Relaxed point defects in CuIn5Se4S4 (F-43m)

Each is one defect in a periodic cell, named by the atoms that it adds and removes. Nearby atoms may have rearranged, and its site needn't be the most stable one. Unless it was free, the lattice is the bulk crystal's, which may come from another functional.

Se in place of one Cu atom (Cu3In20S16Se17, charge +3), loosely relaxed in r2SCAN:
56
Lattice="0 11.0268 0 -11.0268 0 0 0 0 11.0268" pbc="T T T"
Cu -5.497 5.546 0.009
Se -10.869 10.988 0.064
Se -6.768 1.269 1.235
Se -9.757 4.211 1.241
Se -1.241 6.869 1.227
Se -4.122 9.782 1.238
S -4.135 4.143 1.429
S -6.926 6.936 1.415
S -9.455 9.611 1.44
In -4.094 1.534 1.537
In -1.539 4.214 1.538
In -9.516 6.883 1.501
In -6.765 9.519 1.516
S -1.494 1.614 1.576
In -8.228 2.77 2.726
In -2.768 8.233 2.795
In -7.014 6.976 4.04
Se -9.771 1.261 4.143
S -4.153 1.413 4.149
In -4.082 4.039 4.05
S -1.449 4.158 4.135
S -9.636 6.929 4.096
S -6.922 9.604 4.097
In -1.547 1.556 4.169
Se -6.818 4.241 4.25
Se -4.283 6.774 4.236
In -9.511 9.522 4.168
Se -1.241 9.795 4.167
Cu -0.072 5.575 5.445
Cu -5.492 10.996 5.474
Se -1.235 1.253 6.825
In -9.522 1.486 6.765
Se -4.271 4.218 6.787
Se -6.825 6.768 6.775
In -1.565 9.476 6.818
Se -9.769 9.784 6.832
S -1.456 6.876 6.856
S -4.159 9.576 6.872
S -6.964 1.402 6.974
S -9.63 4.044 6.985
In -7.011 4.029 6.986
In -4.087 6.952 6.97
In -2.733 2.799 8.235
In -8.22 8.3 8.251
S -1.533 9.441 9.4
In -6.701 1.509 9.528
In -9.512 4.284 9.54
In -1.558 6.865 9.461
In -4.117 9.466 9.48
S -6.957 4.063 9.623
S -4.166 6.859 9.599
S -9.702 1.201 9.841
Se -4.089 1.242 9.778
Se -1.229 4.212 9.769
Se -9.775 6.902 9.765
Se -6.776 9.794 9.763

Se in place of one Cu atom (Cu3In20S16Se17, charge +1), relaxed in r2SCAN:
56
Lattice="0 11.0268 0 -11.0268 0 0 0 0 11.0268" pbc="T T T"
Se -10.505 0.51 0.477
Se -1.253 6.888 1.23
Se -4.136 9.773 1.231
Se -6.816 1.248 1.267
Se -9.779 4.207 1.268
S -4.155 4.139 1.424
S -6.891 6.874 1.423
In -4.152 1.533 1.489
S -1.538 1.646 1.471
In -1.561 4.245 1.538
In -9.495 6.872 1.484
S -9.38 9.493 1.462
In -6.779 9.468 1.538
In -8.275 2.75 2.744
In -2.774 8.251 2.797
S -4.137 1.395 4.109
In -1.53 1.542 4.108
In -4.073 4.011 4.057
S -1.444 4.139 4.128
S -9.633 6.893 4.105
In -7.016 6.955 4.056
In -9.487 9.5 4.106
S -6.89 9.584 4.127
Se -9.785 1.241 4.172
Se -4.276 6.751 4.229
Se -1.241 9.786 4.172
Se -6.815 4.213 4.253
Cu -0.024 5.535 5.469
Cu -5.494 11.003 5.469
Se -1.294 1.252 6.803
Se -4.274 4.201 6.786
Se -6.826 6.753 6.785
S -1.454 6.858 6.835
S -4.169 9.572 6.834
Se -9.774 9.73 6.803
In -9.575 1.446 6.854
In -1.562 9.465 6.878
S -6.975 1.39 6.95
S -9.637 4.047 6.952
In -7.021 4.006 6.993
In -4.079 6.948 6.962
In -2.75 2.779 8.274
In -8.246 8.275 8.275
In -1.556 6.935 9.437
In -4.089 9.468 9.438
S -1.556 9.469 9.413
In -6.867 1.513 9.542
In -9.514 4.153 9.544
S -9.576 1.442 9.617
S -6.927 4.1 9.611
S -4.171 6.855 9.578
Se -9.78 6.831 9.748
Se -4.192 1.245 9.75
Se -1.261 4.242 9.763
Se -6.782 9.765 9.763
Cu -5.487 5.541 11.022

Se in place of one In atom (Cu4In19S16Se17, charge +1), relaxed in r2SCAN:
56
Lattice="0 11.0268 0 -11.0268 0 0 0 0 11.0268" pbc="T T T"
Se -6.777 1.292 1.277
Se -9.739 4.248 1.279
Se -1.29 6.798 1.261
Se -4.234 9.736 1.261
S -1.418 1.419 1.407
S -4.09 4.105 1.408
S -6.919 6.941 1.405
S -9.611 9.606 1.411
In -4.027 1.475 1.485
In -1.472 4.036 1.478
In -9.553 6.997 1.489
In -6.999 9.564 1.477
In -8.269 2.759 2.777
In -2.757 8.273 2.766
In -1.48 1.486 4.02
In -4.03 4.019 4.017
In -6.996 7 4.015
In -9.538 9.539 4.028
S -4.102 1.404 4.119
S -1.427 4.092 4.086
S -9.618 6.92 4.119
S -6.931 9.603 4.087
Se -6.771 4.257 4.247
Se -1.265 9.76 4.229
Se -9.756 1.267 4.258
Se -4.231 6.79 4.283
Cu -5.481 0.023 5.491
Cu -11.021 5.553 5.488
Se -1.286 1.282 6.781
Se -4.206 4.276 6.804
Se -6.747 6.825 6.802
Se -9.752 9.74 6.783
S -6.914 1.429 6.93
S -9.604 4.11 6.934
S -1.477 6.903 6.892
S -4.125 9.544 6.896
In -9.543 1.482 7.003
In -6.993 4.047 6.999
Se -4.036 6.98 7.016
In -1.483 9.559 6.963
In -2.748 2.749 8.296
In -8.279 8.278 8.291
In -7.009 1.486 9.549
In -1.475 6.986 9.536
In -4.048 9.535 9.539
S -9.627 1.395 9.62
In -9.545 4.01 9.554
S -6.935 4.094 9.603
S -4.133 6.888 9.558
S -1.444 9.585 9.57
Se -4.251 1.256 9.75
Se -1.264 4.249 9.748
Se -6.78 9.763 9.747
Se -9.765 6.773 9.75
Cu -10.993 0.033 11.005
Cu -5.519 5.548 10.989

Cu in place of one S atom (Cu5In20S15Se16, charge +1), relaxed in r2SCAN:
56
Lattice="0 11.0268 0 -11.0268 0 0 0 0 11.0268" pbc="T T T"
Cu -10.716 0.313 0.312
Se -1.279 6.84 1.236
Se -4.189 9.747 1.234
Se -6.774 1.284 1.263
Se -9.745 4.25 1.262
S -1.388 1.428 1.418
S -4.084 4.081 1.389
S -6.942 6.944 1.389
S -9.599 9.636 1.419
In -4.032 1.467 1.477
In -1.472 4.06 1.471
In -9.555 6.992 1.476
In -6.969 9.557 1.473
In -8.287 2.741 2.756
In -2.77 8.259 2.78
In -4.046 4 4.002
In -7.024 6.982 4.002
S -4.101 1.383 4.092
In -1.487 1.484 4.052
S -1.423 4.099 4.087
S -9.643 6.925 4.092
In -9.544 9.537 4.051
S -6.927 9.605 4.09
Se -6.794 4.233 4.212
Se -4.271 6.754 4.217
Se -1.273 9.754 4.238
Se -9.768 1.258 4.259
Cu -0.013 5.554 5.46
Cu -5.475 11.017 5.461
Se -1.277 1.247 6.83
Se -4.253 4.21 6.756
Se -6.815 6.777 6.756
Se -9.779 9.747 6.828
S -6.938 1.402 6.93
S -9.629 4.087 6.927
S -1.442 6.899 6.887
S -4.128 9.584 6.885
In -9.552 1.471 7.008
In -7.018 4.014 6.963
In -4.072 6.95 6.958
In -1.526 9.502 6.966
In -2.767 2.774 8.268
In -8.255 8.259 8.268
In -6.981 1.495 9.536
In -9.541 4.045 9.532
In -1.535 6.978 9.493
In -4.061 9.491 9.488
S -9.606 1.421 9.644
S -6.928 4.103 9.585
S -4.136 6.893 9.587
Se -4.208 1.232 9.748
Se -1.272 4.253 9.737
Se -9.797 6.819 9.747
Cu -1.338 9.694 9.723
Se -6.779 9.759 9.737
Cu -5.487 5.538 11.007

Cu in place of one S atom (Cu5In20S15Se16, charge +3), loosely relaxed in r2SCAN:
56
Lattice="0 11.0268 0 -11.0268 0 0 0 0 11.0268" pbc="T T T"
Cu -10.472 0.524 0.308
Se -1.311 6.799 1.085
Se -4.224 9.715 1.09
Se -6.748 1.273 1.229
Se -9.748 4.278 1.23
S -4.052 4.039 1.348
S -6.986 6.974 1.343
In -4.014 1.436 1.441
S -1.354 1.445 1.378
In -9.59 7.015 1.44
S -9.589 9.682 1.42
In -1.441 4.079 1.515
In -6.945 9.583 1.521
Cu -0.072 0.002 2.639
In -2.931 8.092 2.584
In -8.291 2.732 2.672
In -4.127 3.98 3.935
In -7.045 6.894 3.93
Se -1.394 9.584 4.009
S -4.116 1.352 4.061
S -1.457 4.148 4.105
S -9.664 6.902 4.057
S -6.879 9.562 4.107
In -1.571 1.617 4.197
Se -6.831 4.189 4.174
Se -4.324 6.704 4.188
In -9.42 9.456 4.188
Se -9.732 1.282 4.251
Cu -5.557 0.045 5.422
Cu -10.96 5.464 5.416
In -1.612 9.425 6.591
Se -4.275 4.181 6.699
Se -6.849 6.748 6.7
Se -1.296 1.126 6.819
Se -9.903 9.734 6.819
S -6.949 1.382 6.895
In -7.026 3.996 6.926
S -9.641 4.077 6.898
In -4.129 6.904 6.919
S -1.491 6.895 6.891
S -4.141 9.542 6.891
In -9.553 1.474 7.022
In -2.888 2.653 8.176
In -8.375 8.145 8.172
In -1.641 6.489 9.402
In -4.539 9.383 9.409
In -6.922 1.544 9.505
In -9.473 4.105 9.51
S -6.876 4.144 9.549
S -9.512 1.511 9.607
S -4.17 6.855 9.56
Se -4.23 1.092 9.708
Se -1.291 3.959 9.708
Se -9.932 6.798 9.708
Se -7.071 9.736 9.715
Cu -5.503 5.502 10.968

Cu in place of one S atom (Cu5In20S15Se16, charge -1), loosely relaxed in r2SCAN:
56
Lattice="0 11.0268 0 -11.0268 0 0 0 0 11.0268" pbc="T T T"
Cu -5.57 5.419 0.004
Cu -10.554 0.475 0.499
Se -6.71 1.241 1.281
Se -9.779 4.312 1.288
Se -1.373 6.939 1.326
Se -4.094 9.657 1.325
S -4.116 4.063 1.418
S -6.961 6.903 1.397
S -9.521 9.69 1.449
In -3.967 1.438 1.471
S -1.334 1.506 1.46
In -1.51 4.149 1.486
In -9.588 7.057 1.468
In -6.883 9.511 1.45
In -8.235 2.783 2.681
In -2.732 8.309 3.048
In -4.08 3.982 4.028
In -7.047 6.953 4.01
S -4.08 1.375 4.087
In -1.436 1.556 4.084
S -1.444 4.135 4.104
S -9.656 6.948 4.086
In -9.47 9.588 4.078
S -6.896 9.586 4.076
Se -6.81 4.223 4.24
Se -9.697 1.328 4.267
Se -4.306 6.729 4.262
Se -1.168 9.853 4.285
Cu -0.022 5.393 5.518
Cu -5.646 11.017 5.486
S -1.48 6.793 6.712
S -4.256 9.566 6.685
Se -1.292 1.308 6.844
Se -4.309 4.18 6.76
Se -6.881 6.731 6.761
S -6.963 1.382 6.94
Se -9.724 9.738 6.851
In -9.584 1.446 7.037
In -7.037 3.995 6.995
S -9.648 4.067 6.952
In -4.159 6.923 7.042
In -1.528 9.495 6.968
In -2.628 2.964 8.231
In -8.074 8.415 8.264
In -1.316 7.107 9.197
In -3.752 9.783 9.159
In -6.956 1.462 9.57
In -9.531 4.064 9.585
S -6.948 4.06 9.637
S -4.276 6.691 9.618
S -9.577 1.44 9.696
Se -4.111 1.382 9.729
Se -9.678 6.912 9.732
Se -1.214 4.417 9.785
Se -6.529 9.792 9.759
Cu -2.967 8.073 10.875

Cu in place of one Se atom (Cu5In20S16Se15, charge +1), loosely relaxed in r2SCAN:
56
Lattice="0 11.0268 0 -11.0268 0 0 0 0 11.0268" pbc="T T T"
Se -6.855 1.303 1.32
Se -9.726 4.172 1.319
Se -1.318 6.748 1.262
Se -4.28 9.71 1.263
S -1.496 1.414 1.396
S -4.167 4.081 1.444
S -6.946 6.86 1.444
S -9.614 9.531 1.396
In -4.144 1.429 1.517
In -1.395 4.002 1.486
In -9.598 6.882 1.517
In -7.026 9.634 1.485
Cu -5.931 5.096 2.534
In -2.799 8.229 2.744
In -7.779 3.251 3.072
In -1.386 1.457 3.981
In -9.573 9.642 3.98
S -4.115 1.396 4.132
In -3.878 3.933 4.128
S -1.366 4.095 4.1
S -9.632 6.912 4.132
In -7.096 7.15 4.128
S -6.933 9.662 4.1
Se -9.647 1.381 4.157
Se -4.336 6.693 4.207
Se -1.296 9.732 4.209
Cu -5.473 0.06 5.516
Cu -10.969 5.554 5.515
Se -1.271 1.276 6.735
Se -9.752 9.757 6.735
Se -4.321 4.203 6.76
Se -6.825 6.707 6.76
In -9.532 1.495 6.881
S -6.923 1.462 6.924
S -9.565 4.104 6.924
S -1.453 6.912 6.898
S -4.116 9.575 6.899
In -4.053 6.974 6.996
In -1.483 9.544 6.977
In -7.005 4.023 7.24
In -2.798 2.673 8.256
In -8.356 8.229 8.256
In -1.504 6.972 9.519
In -4.055 9.524 9.52
S -9.659 1.369 9.564
In -7.067 1.415 9.603
In -9.612 3.959 9.602
S -4.133 6.895 9.599
S -1.441 9.586 9.589
S -6.965 4.063 9.74
Se -1.333 4.205 9.732
Se -6.822 9.693 9.732
Se -4.298 1.233 9.763
Se -9.794 6.728 9.763
Cu -11.005 0.022 10.962
Cu -5.489 5.539 10.972

Cu in place of one Se atom (Cu5In20S16Se15, charge +3), loosely relaxed in r2SCAN:
56
Lattice="0 11.0268 0 -11.0268 0 0 0 0 11.0268" pbc="T T T"
Se -6.88 1.318 1.343
Se -9.709 4.148 1.343
Cu -5.626 5.403 1.316
Se -1.308 6.8 1.307
Se -4.226 9.721 1.306
S -1.373 1.42 1.477
S -9.607 9.655 1.477
In -4.03 1.363 1.647
In -9.497 1.531 1.594
In -1.362 4.075 1.55
In -9.666 7.001 1.646
In -6.951 9.665 1.55
S -4.042 3.964 1.697
S -7.064 6.986 1.695
In -2.809 8.219 2.856
In -1.388 1.436 4.129
In -9.59 9.64 4.13
Se -9.719 1.308 4.209
S -4.06 1.399 4.224
In -3.728 3.965 4.245
S -1.244 4.093 4.174
S -9.629 6.968 4.223
In -7.063 7.298 4.244
S -6.933 9.782 4.175
Se -4.355 6.673 4.267
Se -1.303 9.724 4.27
Cu -5.462 0.1 5.571
Cu -10.928 5.566 5.57
Se -4.319 4.238 6.825
Se -6.79 6.71 6.824
Se -1.231 1.296 6.854
S -1.351 6.951 6.923
In -3.946 7.081 6.919
S -4.076 9.677 6.923
Se -9.731 9.796 6.854
In -9.534 1.494 7.039
S -6.937 1.452 6.99
S -9.577 4.09 6.991
In -1.45 9.577 7.016
In -7.021 4.008 7.257
In -2.798 2.721 8.298
In -8.307 8.23 8.299
S -3.991 7.037 9.503
In -1.38 7.007 9.516
In -4.022 9.649 9.515
In -6.982 1.333 9.64
In -9.697 4.045 9.639
S -1.411 9.617 9.636
S -9.63 1.398 9.708
S -7.021 4.007 9.763
Se -1.366 4.251 9.79
Se -6.777 9.663 9.79
Se -4.251 1.299 9.883
Cu -5.485 5.542 9.867
Se -9.729 6.777 9.884
Cu -0.019 11.008 11.007

Cu in place of one Se atom (Cu5In20S16Se15, charge -1), loosely relaxed in r2SCAN:
56
Lattice="0 11.0268 0 -11.0268 0 0 0 0 11.0268" pbc="T T T"
Se -1.284 6.773 1.247
Se -4.254 9.745 1.248
Se -6.885 1.295 1.33
Se -9.73 4.143 1.331
S -4.064 4.094 1.305
S -6.932 6.96 1.303
S -1.482 1.387 1.406
S -9.64 9.544 1.406
In -4.137 1.473 1.489
In -1.428 3.987 1.455
In -9.555 6.889 1.488
In -7.04 9.597 1.459
In -2.658 8.37 2.708
In -8.12 2.905 3.226
In -4.076 4.206 3.903
In -6.823 6.94 3.902
In -1.53 1.513 4.036
In -9.512 9.495 4.036
S -4.163 1.47 4.096
S -1.473 4.122 4.08
S -9.559 6.861 4.097
S -6.904 9.549 4.082
Se -9.837 1.188 4.202
Se -4.09 6.938 4.203
Se -1.222 9.804 4.232
Cu -6.586 4.427 4.468
Cu -5.459 0.065 5.485
Cu -10.971 5.565 5.483
Se -1.317 1.29 6.804
Se -4.29 4.226 6.752
Se -6.802 6.738 6.751
Se -9.737 9.709 6.804
S -6.941 1.431 6.922
In -9.566 1.459 6.914
S -9.595 4.084 6.922
S -1.418 6.926 6.924
S -4.101 9.61 6.925
In -4.041 6.987 6.959
In -1.479 9.549 6.979
In -7.002 4.027 7.169
In -2.837 2.744 8.277
In -8.282 8.19 8.278
In -1.487 6.993 9.536
In -4.034 9.541 9.537
S -9.655 1.372 9.573
In -7.047 1.434 9.61
In -9.594 3.98 9.61
S -4.103 6.926 9.593
S -1.417 9.61 9.587
S -6.961 4.067 9.696
Se -1.308 4.232 9.717
Se -9.773 6.738 9.75
Se -6.796 9.719 9.721
Se -4.29 1.255 9.75
Cu -11.005 0.019 10.99
Cu -5.454 5.583 11.001

Cu in place of one Se atom (Cu5In20S16Se15, charge +2, atomic moments summing to 0.7 μB), loosely relaxed in r2SCAN:
56
Lattice="0 11.0268 0 -11.0268 0 0 0 0 11.0268" pbc="T T T"
Se -1.318 6.792 1.302
Se -4.236 9.711 1.302
Se -6.836 1.315 1.357
Se -9.712 4.19 1.358
Cu -5.475 5.554 1.352
S -1.427 1.415 1.469
S -9.612 9.599 1.468
In -9.506 1.52 1.579
In -1.361 4.066 1.554
In -6.962 9.667 1.554
In -4.066 1.374 1.659
S -4.017 4.003 1.701
In -9.654 6.96 1.658
S -7.026 7.011 1.701
In -2.826 8.203 2.831
In -1.391 1.43 4.112
In -9.598 9.638 4.111
Se -9.718 1.311 4.237
S -1.231 4.102 4.189
S -6.926 9.795 4.188
S -4.054 1.412 4.258
In -3.711 3.967 4.252
Se -4.354 6.673 4.277
S -9.615 6.975 4.258
In -7.061 7.315 4.252
Se -1.32 9.708 4.261
Cu -5.454 0.107 5.591
Cu -10.92 5.574 5.591
Se -1.245 1.296 6.837
Se -4.32 4.246 6.827
Se -6.781 6.708 6.827
Se -9.731 9.782 6.837
S -1.354 6.945 6.923
In -3.947 7.08 6.928
S -4.082 9.672 6.922
In -9.525 1.503 7.002
S -6.911 1.455 6.995
S -9.573 4.117 6.995
In -1.449 9.578 7.015
In -7.024 4.004 7.263
In -2.817 2.696 8.276
In -8.331 8.21 8.277
S -4.001 7.028 9.513
In -1.387 6.994 9.518
In -4.034 9.643 9.516
In -6.996 1.325 9.642
S -9.639 1.39 9.645
In -9.702 4.033 9.643
S -1.421 9.607 9.629
S -7.026 4.001 9.764
Se -1.379 4.233 9.776
Se -6.794 9.649 9.776
Se -4.267 1.291 9.863
Cu -5.493 5.535 9.896
Se -9.737 6.761 9.864
Cu -0.024 11.003 10.991

Cu in place of one In atom (Cu5In19S16Se16, charge -2), relaxed in r2SCAN:
56
Lattice="0 11.0268 0 -11.0268 0 0 0 0 11.0268" pbc="T T T"
Se -6.864 1.336 1.348
Se -1.279 6.798 1.27
Se -4.227 9.743 1.269
S -1.464 1.407 1.397
S -4.065 4.106 1.401
Se -9.689 4.161 1.351
S -6.917 6.961 1.4
S -9.623 9.569 1.388
In -4.133 1.494 1.511
In -1.4 4.018 1.498
In -9.526 6.89 1.512
In -7.008 9.628 1.496
Cu -8.284 2.742 2.757
In -2.765 8.259 2.773
In -1.386 1.513 4.003
In -4.145 3.996 4.012
In -7.031 6.892 4.012
In -9.518 9.642 3.997
S -4.069 1.387 4.124
S -1.466 4.116 4.107
S -9.64 6.96 4.123
S -6.913 9.566 4.104
Se -9.675 1.351 4.155
Se -6.872 4.16 4.17
Se -4.256 6.772 4.248
Se -1.265 9.764 4.216
Cu -5.477 0.056 5.481
Cu -10.99 5.544 5.493
Se -1.263 1.294 6.775
Se -4.227 4.24 6.792
Se -6.785 6.801 6.791
Se -9.728 9.762 6.773
In -9.515 1.511 6.888
In -7.007 4.022 6.911
S -1.413 6.942 6.927
S -4.078 9.611 6.926
S -6.91 1.41 6.972
S -9.618 4.115 6.974
In -4.032 6.991 6.994
In -1.455 9.564 6.974
In -2.766 2.737 8.277
In -8.289 8.259 8.28
In -1.483 6.989 9.548
In -4.034 9.54 9.544
S -9.636 1.386 9.576
In -7.028 1.494 9.646
S -6.918 4.108 9.576
S -4.105 6.917 9.617
S -1.415 9.607 9.593
In -9.531 3.993 9.651
Se -1.282 4.238 9.741
Se -6.785 9.744 9.74
Se -4.253 1.259 9.765
Se -9.764 6.769 9.767
Cu -10.975 0.017 10.999
Cu -5.481 5.526 10.987

Cu in place of one In atom (Cu5In19S16Se16, charge -1, atomic moments summing to 0.8 μB), relaxed in r2SCAN:
56
Lattice="0 11.0268 0 -11.0268 0 0 0 0 11.0268" pbc="T T T"
Se -1.276 6.799 1.272
Se -4.226 9.747 1.271
Se -6.859 1.339 1.36
S -1.45 1.413 1.397
S -4.067 4.099 1.398
Se -9.686 4.163 1.362
S -6.924 6.959 1.398
S -9.616 9.576 1.391
In -4.12 1.491 1.51
In -1.411 4.027 1.5
In -9.53 6.899 1.511
In -6.998 9.615 1.496
Cu -8.276 2.747 2.755
In -2.767 8.258 2.772
In -1.394 1.509 4.007
In -4.127 3.998 4.004
In -7.03 6.91 4.006
In -9.522 9.633 4.004
S -4.077 1.388 4.124
S -1.459 4.112 4.108
S -9.64 6.953 4.123
S -6.918 9.573 4.104
Se -9.674 1.354 4.15
Se -6.871 4.16 4.151
Se -4.262 6.766 4.246
Se -1.261 9.766 4.213
Cu -5.481 0.047 5.483
Cu -10.994 5.544 5.49
Se -1.26 1.295 6.772
Se -4.239 4.238 6.78
Se -6.788 6.79 6.781
Se -9.729 9.765 6.771
In -9.521 1.505 6.9
In -7.012 4.018 6.926
S -1.41 6.941 6.929
S -4.08 9.614 6.931
S -6.915 1.409 6.968
S -9.621 4.11 6.969
In -4.032 6.991 6.991
In -1.455 9.565 6.965
In -2.767 2.74 8.275
In -8.286 8.259 8.277
S -9.637 1.386 9.592
In -7.022 1.499 9.638
In -9.527 4 9.641
S -6.919 4.105 9.58
S -4.106 6.918 9.614
In -1.483 6.981 9.552
In -4.042 9.541 9.551
S -1.416 9.605 9.593
Se -1.271 4.229 9.748
Se -6.793 9.755 9.745
Se -4.254 1.265 9.768
Se -9.759 6.769 9.77
Cu -10.983 0.01 10.997
Cu -5.481 5.53 10.989

In in place of one S atom (Cu4In21S15Se16, charge +1), loosely relaxed in r2SCAN:
56
Lattice="0 11.0268 0 -11.0268 0 0 0 0 11.0268" pbc="T T T"
Cu -5.588 5.444 0.006
Cu -10.554 0.474 0.457
Se -1.292 6.84 1.227
Se -4.186 9.733 1.225
Se -6.725 1.289 1.292
Se -9.739 4.302 1.288
S -4.091 4.069 1.397
S -6.96 6.939 1.4
In -3.971 1.462 1.483
S -1.327 1.522 1.483
In -1.471 4.109 1.462
In -9.564 7.054 1.485
In -6.918 9.558 1.469
S -9.506 9.702 1.489
In -8.313 2.716 2.739
In -2.852 8.172 2.75
In -4.079 3.98 3.992
In -7.047 6.949 3.993
Se -1.228 9.8 3.956
S -4.071 1.362 4.113
In -1.464 1.58 4.115
S -1.448 4.149 4.104
S -9.666 6.956 4.113
In -9.449 9.562 4.118
S -6.877 9.58 4.108
Se -6.823 4.203 4.215
Se -4.315 6.713 4.236
Se -9.766 1.262 4.338
Cu -0.048 5.574 5.433
Cu -5.459 10.987 5.441
In -1.716 9.318 6.418
Se -4.286 4.122 6.741
Se -6.898 6.737 6.738
S -1.518 6.85 6.838
S -4.182 9.508 6.844
Se -1.316 1.113 6.93
S -6.958 1.367 6.949
S -9.661 4.073 6.943
Se -9.909 9.711 6.937
In -7.055 3.971 6.958
In -4.187 6.833 7.008
In -9.566 1.466 7.078
In -2.774 2.776 8.316
In -8.242 8.246 8.312
In -1.739 7.091 9.501
In -3.961 9.294 9.501
In -0.724 10.238 9.525
In -6.905 1.502 9.56
In -9.531 4.127 9.555
S -6.925 4.109 9.592
S -4.344 6.69 9.583
S -9.503 1.529 9.722
Se -1.279 4.317 9.711
Se -6.722 9.754 9.715
Se -4.13 1.143 9.769
Se -9.88 6.901 9.771

In in place of one S atom (Cu4In21S15Se16, charge +3), loosely relaxed in r2SCAN:
56
Lattice="0 11.0268 0 -11.0268 0 0 0 0 11.0268" pbc="T T T"
Cu -5.479 5.546 0.007
Cu -10.458 0.572 0.511
Se -1.295 6.902 1.157
Se -4.125 9.73 1.156
Se -6.732 1.279 1.289
Se -9.747 4.292 1.288
S -4.049 4.087 1.401
S -6.936 6.977 1.402
In -4.006 1.48 1.514
S -1.332 1.464 1.506
In -1.451 4.088 1.547
In -9.541 7.016 1.515
In -6.933 9.574 1.544
S -9.562 9.694 1.503
In -8.301 2.724 2.762
In -2.869 8.159 2.784
In -4.076 3.969 4.013
In -7.057 6.951 4.015
Se -1.277 9.749 4.044
S -4.073 1.366 4.114
In -1.46 1.54 4.13
S -1.432 4.139 4.137
S -9.661 6.954 4.114
In -9.487 9.566 4.128
S -6.888 9.594 4.135
Se -6.812 4.214 4.218
Se -4.32 6.707 4.245
Se -9.758 1.268 4.317
Cu -5.491 0.011 5.474
Cu -11.016 5.537 5.474
In -1.572 9.453 6.604
Se -4.264 4.192 6.764
Se -6.834 6.762 6.765
Se -1.281 1.159 6.852
In -4.108 6.918 6.948
S -1.462 6.906 6.893
S -4.12 9.564 6.893
Se -9.867 9.745 6.852
S -6.931 1.389 6.973
In -7.03 3.996 6.957
S -9.638 4.095 6.972
In -9.543 1.482 7.06
In -2.856 2.659 8.215
In -8.366 8.172 8.215
In -1.609 6.52 9.404
In -4.501 9.418 9.406
In -6.93 1.568 9.576
In -9.461 4.096 9.574
S -6.866 4.162 9.596
S -4.131 6.894 9.594
S -9.523 1.504 9.694
Se -4.199 1.111 9.777
Se -1.278 3.997 9.767
Se -9.916 6.83 9.777
Se -7.025 9.748 9.765
In -1.194 9.79 10.713

In in place of one S atom (Cu4In21S15Se16, charge -1), loosely relaxed in r2SCAN:
56
Lattice="0 11.0268 0 -11.0268 0 0 0 0 11.0268" pbc="T T T"
Cu -5.59 5.441 0.043
Cu -10.714 0.31 0.28
Se -1.309 6.848 1.244
Se -4.177 9.717 1.241
Se -6.715 1.283 1.285
Se -9.743 4.311 1.286
In -3.943 1.433 1.436
S -4.083 4.055 1.386
S -6.974 6.944 1.389
In -9.595 7.085 1.438
S -1.318 1.468 1.519
In -1.456 4.086 1.489
In -6.94 9.571 1.493
S -9.558 9.708 1.524
In -8.312 2.716 2.709
In -2.763 8.263 2.806
In -4.075 3.98 3.98
In -7.047 6.951 3.981
S -4.081 1.365 4.074
In -1.458 1.543 4.135
S -1.444 4.135 4.086
S -9.662 6.948 4.077
In -9.485 9.57 4.139
S -6.892 9.583 4.09
Se -6.823 4.203 4.187
Se -4.3 6.727 4.173
Se -1.249 9.779 4.214
Se -9.738 1.289 4.314
Cu -0.049 5.496 5.461
Cu -5.533 10.981 5.461
Se -4.32 4.128 6.721
Se -6.898 6.706 6.722
In -1.712 9.324 6.806
Se -1.286 1.309 6.881
S -6.941 1.393 6.931
In -7.048 3.978 6.949
S -9.634 4.089 6.931
S -1.547 6.696 6.851
In -4.177 6.849 6.937
S -4.336 9.483 6.853
Se -9.719 9.743 6.89
In -9.564 1.466 7.097
In -2.714 2.884 8.277
In -8.142 8.311 8.279
In -0.888 10.113 9.404
In -1.762 7.022 9.482
In -4.01 9.276 9.479
In -6.869 1.529 9.554
S -6.905 4.121 9.613
In -9.498 4.16 9.554
S -4.368 6.668 9.55
Se -4.082 1.2 9.714
S -9.489 1.541 9.733
Se -9.824 6.944 9.716
Se -1.25 4.328 9.785
Se -6.702 9.78 9.788

In in place of one S atom (Cu4In21S15Se16, charge -3), relaxed in r2SCAN:
56
Lattice="0 11.0268 0 -11.0268 0 0 0 0 11.0268" pbc="T T T"
Cu -10.753 0.275 0.217
Se -6.744 1.283 1.308
Se -9.743 4.282 1.309
Se -1.278 6.821 1.322
Se -4.205 9.747 1.317
S -4.098 4.085 1.421
S -6.941 6.929 1.423
In -3.957 1.442 1.457
S -1.327 1.483 1.511
In -1.467 4.102 1.505
In -9.584 7.069 1.459
In -6.925 9.559 1.506
S -9.545 9.7 1.51
In -8.327 2.699 2.731
In -2.773 8.255 2.8
In -4.073 4.016 3.997
In -7.012 6.957 4
S -4.11 1.398 4.092
S -1.426 4.076 4.109
S -9.63 6.917 4.095
S -6.951 9.604 4.111
In -1.48 1.512 4.153
Se -6.841 4.187 4.194
Se -4.292 6.735 4.2
In -9.516 9.547 4.152
Se -1.252 9.776 4.191
Se -9.756 1.271 4.328
Cu -5.563 0.007 5.4
Cu -0.002 5.464 5.397
Se -4.348 4.128 6.718
Se -6.899 6.68 6.72
S -1.568 6.686 6.654
S -4.346 9.459 6.651
In -1.747 9.288 6.776
Se -1.357 1.215 6.927
S -6.987 1.353 6.93
In -7.085 3.943 6.926
S -9.674 4.041 6.931
Se -9.817 9.672 6.929
In -4.181 6.843 7.001
In -9.63 1.399 7.117
In -8.074 8.361 8.25
In -2.668 2.956 8.252
In -1.508 7.061 9.361
In -3.966 9.516 9.356
S -4.258 6.768 9.545
In -6.882 1.543 9.567
In -9.482 4.144 9.568
S -6.91 4.115 9.587
In -1.125 9.902 9.637
S -9.509 1.517 9.72
Se -4.178 1.507 9.776
Se -1.196 4.348 9.794
Se -9.517 6.847 9.778
Se -6.678 9.83 9.795
Cu -5.549 5.482 10.98
